Relaxed structures: WTeS on SnSe

In the stack, the two sheets are strained by up to about 3% to share a cell.

The stack (S15Se16Sn16Te15W15), relaxed in r2SCAN+rVV10:
77
Lattice="12.167 0 0 0.6748 12.1483 0 0 0 23.5555" pbc="T T F"
Sn 3.159 0.107 6.989
Sn 9.242 0.108 7.001
Sn 0.281 3.149 6.992
Sn 6.366 3.143 6.995
Sn 3.491 6.182 6.996
Sn 9.573 6.182 7.005
Sn 0.621 9.222 7.002
Sn 6.705 9.215 7.002
Se 3.094 2.929 7.195
Se 9.174 2.924 7.249
Se 6.296 5.956 7.246
Se 12.381 5.969 7.224
Se 9.513 8.997 7.245
Se 6.647 12.032 7.216
Se 3.43 9 7.25
Se 12.73 12.042 7.253
Se 6.139 2.913 9.671
Se 12.226 2.948 9.67
Se 3.249 5.975 9.673
Se 9.339 5.968 9.688
Se 6.482 8.993 9.685
Se 12.564 9.024 9.679
Se 3.622 12.049 9.666
Se 9.708 12.038 9.678
Sn 0.118 0.113 9.934
Sn 6.207 0.09 9.901
Sn 3.315 3.141 9.879
Sn 9.402 3.146 9.933
Sn 0.436 6.194 9.91
Sn 6.528 6.174 9.933
Sn 3.665 9.215 9.933
Sn 9.75 9.22 9.933
S 5.454 0.451 13.203
S 8.75 1.256 13.186
S 12.041 2.052 13.196
S 3.163 2.869 13.218
S 6.455 3.69 13.189
S 9.75 4.487 13.189
S 0.876 5.29 13.201
S 4.165 6.113 13.19
S 7.451 6.926 13.185
S 10.744 7.729 13.179
S 1.862 8.536 13.185
S 5.145 9.357 13.189
S 8.438 10.165 13.181
S 11.724 10.968 13.184
S 2.843 11.779 13.197
W 0.301 0.161 14.665
W 3.59 0.976 14.673
W 6.885 1.793 14.66
W 10.174 2.595 14.66
W 1.295 3.399 14.672
W 4.59 4.22 14.665
W 7.881 5.031 14.654
W 11.17 5.835 14.655
W 2.294 6.646 14.66
W 5.582 7.46 14.656
W 8.873 8.269 14.651
W 12.16 9.075 14.654
W 3.277 9.884 14.661
W 6.57 10.7 14.657
W 9.858 11.507 14.654
Te 5.466 0.442 16.549
Te 8.751 1.25 16.545
Te 6.459 3.686 16.546
Te 9.745 4.491 16.543
Te 0.866 5.302 16.548
Te 4.16 6.116 16.547
Te 7.45 6.924 16.54
Te 10.736 7.73 16.538
Te 1.857 8.539 16.545
Te 5.148 9.352 16.544
Te 8.438 10.16 16.54
Te 11.721 10.964 16.545
Te 12.037 2.055 16.554
Te 3.166 2.873 16.558
Te 2.844 11.775 16.553
